Relaxed structures from a DFT study of the reaction O-H* + SiMe3(NMe2) → O-SiMe3* + HNMe2 (first ligand exchange) on GaAs(110), with one OH on each top Ga and one H on each top As

They can include metastable forms and reference structures, such as a clean host or a free molecule. Learned potentials proposed many of the starting structures, and made any amorphous part.

A slab (As30C3Ga30H32O12Si), relaxed in r2SCAN+rVV10 with the first 42 atoms held:
108
Lattice="11.9803 0 0 0 11.2952 0 0 0 30" pbc="T T F"
H 0.693 4.458 6.005
H 4.683 4.457 6.003
H 8.671 4.458 6
H 0.688 10.106 6.002
H 4.677 10.106 6
H 8.676 10.107 6.001
O 3.862 4.509 6.504
O 7.853 4.507 6.505
O 11.853 4.505 6.507
O 3.858 10.156 6.505
O 7.857 10.155 6.505
O 11.848 10.156 6.504
H 2.028 2.266 6.864
H 6.022 2.264 6.863
H 10.014 2.266 6.864
H 2.027 7.912 6.863
H 6.022 7.912 6.863
H 10.016 7.911 6.863
Ga 0.007 5.607 7.942
Ga 4 5.609 7.94
Ga 7.993 5.608 7.941
Ga 0.006 11.257 7.94
Ga 3.999 11.257 7.94
Ga 7.994 11.256 7.94
As 2.003 1.36 8.065
As 5.997 1.359 8.065
As 9.991 1.36 8.066
As 2.004 7.007 8.065
As 5.997 7.007 8.065
As 9.991 7.006 8.065
Ga 1.995 2.848 10.015
Ga 5.989 2.847 10.014
Ga 9.982 2.848 10.015
As 0 4.254 9.992
As 3.993 4.253 9.988
As 7.986 4.253 9.988
Ga 1.995 8.495 10.015
Ga 5.989 8.495 10.014
Ga 9.983 8.493 10.014
As -0.001 9.901 9.988
As 3.993 9.901 9.988
As 7.987 9.9 9.988
Ga 0 -0.001 11.996
Ga 3.99 0.007 11.985
Ga 7.988 0.002 11.994
As 1.995 1.418 11.999
As 5.99 1.416 11.994
As 9.984 1.416 11.988
Ga 3.992 5.637 12.005
Ga 0.004 5.656 11.99
Ga 7.982 5.653 11.989
As 2.001 7.063 11.994
As 5.985 7.062 11.987
As 9.982 7.064 11.995
Ga 9.978 2.875 13.943
Ga 1.996 2.83 13.996
Ga 5.995 2.834 13.983
As 3.994 4.242 14.021
As 0.008 4.251 13.985
As 7.977 4.263 13.993
Ga 1.994 8.483 13.981
Ga 5.996 8.507 13.952
Ga 9.975 8.487 13.98
As 3.99 9.893 13.975
As 7.991 9.911 14.004
As 11.977 9.891 14
As 6.003 1.342 15.934
As 9.99 1.407 15.883
As 2.008 6.991 15.933
As 6 7.042 15.9
As 9.991 6.991 15.927
As 1.998 1.326 15.954
Ga 0.009 5.591 16.032
Ga 7.971 5.623 16.043
Ga 4.011 11.219 16.021
Ga 11.945 11.253 16.034
Ga 4.028 5.619 16.064
Ga 8.021 11.268 16.062
H 2.022 2.245 17.146
H 6.006 2.263 17.122
H 10.034 2.303 17.092
H 1.993 7.913 17.123
H 10.024 7.896 17.128
H 6.018 7.959 17.089
O 11.883 4.443 17.437
O 4.013 10.015 17.362
O 11.645 10.11 17.42
O 3.988 4.547 17.527
O 7.74 4.545 17.486
O 8.084 10.201 17.524
H 8.999 10.107 17.82
H 4.855 4.5 17.947
H 8.556 4.383 17.97
H 0.629 4.556 18.058
H 0.259 10.243 18.165
Si 4.105 10.12 18.996
H 6.079 0.302 19.143
H 4.59 1.268 19.141
H 4.489 7.679 19.261
H 6.008 8.587 19.336
H 1.85 11.103 19.32
H 1.785 9.326 19.396
C 5.052 0.349 19.516
C 4.958 8.592 19.639
C 2.363 10.208 19.688
H 5.098 0.428 20.605
H 4.928 8.553 20.73
H 2.356 10.258 20.779
